Relaxed crystal structures

CaB2O4 (C2/c), relaxed in r2SCAN:
{"group": "C2/c", "cell": {"a": 12.001, "b": 4.265, "c": 6.167, "beta": 103.39}, "sites": [["Ca", "4e", 0, 0.2722, 0.25], ["B", "8f", 0.1923, 0.8324, 0.207], ["O", "8f", 0.0862, 0.7313, 0.1309], ["O", "8f", 0.2076, 0.1562, 0.2391]]}

CaP2O6 (C2/m), relaxed in r2SCAN:
{"group": "C2/m", "cell": {"a": 13.11, "b": 8.341, "c": 5.308, "beta": 110.27}, "sites": [["Ca", "4f", 0.25, 0.25, 0.5], ["P", "4i", 0.1379, 0, 0.9022], ["P", "4g", 0, 0.2578, 0], ["O", "4i", 0.1909, 0, 0.6947], ["O", "4i", 0.2085, 0, 0.1938], ["O", "8j", 0.0543, 0.145, 0.8337], ["O", "8j", 0.09, 0.3374, 0.2121]]}

CaP2O6 (P1), relaxed in r2SCAN:
{"group": "P1", "cell": {"a": 7.583, "b": 7.732, "c": 5.564, "alpha": 109.48, "beta": 105.87, "gamma": 74.6}, "sites": [["Ca", "1a", 0.03, 0.5, 0.55], ["Ca", "1a", 0.6696, 0.9381, 0.5562], ["P", "1a", 0.0979, 0.1914, 0.9528], ["P", "1a", 0.9221, 0.8373, 0.1438], ["P", "1a", 0.7378, 0.2094, 0.0981], ["P", "1a", 0.281, 0.8223, 0.0209], ["O", "1a", 0.0832, 0.2774, 0.7469], ["O", "1a", 0.9073, 0.7395, 0.3263], ["O", "1a", 0.1631, 0.2852, 0.2308], ["O", "1a", 0.8527, 0.7629, 0.8559], ["O", "1a", 0.8899, 0.1454, 0.9137], ["O", "1a", 0.2091, 0.9809, 0.8709], ["O", "1a", 0.129, 0.869, 0.2019], ["O", "1a", 0.8089, 0.0457, 0.2526], ["O", "1a", 0.7537, 0.3897, 0.2963], ["O", "1a", 0.4588, 0.8544, 0.2077], ["O", "1a", 0.2686, 0.6414, 0.8208], ["O", "1a", 0.5653, 0.1642, 0.9055]]}

CaPO3F (P21/m), relaxed in r2SCAN:
{"group": "P2_1/m", "cell": {"a": 4.574, "b": 6.944, "c": 5.008, "beta": 98.25}, "sites": [["Ca", "2e", 0.3717, 0.25, 0.3696], ["P", "2e", 0.8114, 0.25, 0.8758], ["O", "2e", 0.8284, 0.25, 0.1784], ["F", "2e", 0.1561, 0.25, 0.835], ["O", "4f", 0.686, 0.0726, 0.7282]]}

CaSO4 (Cmcm), relaxed in PBEsol:
{"group": "Cmcm", "cell": {"a": 7.004, "b": 6.178, "c": 7.01}, "sites": [["Ca", "4c", 0, 0.6494, 0.25], ["S", "4c", 0, 0.1534, 0.25], ["O", "8g", 0.1709, 0.0107, 0.25], ["O", "8f", 0, 0.2986, 0.0807]]}
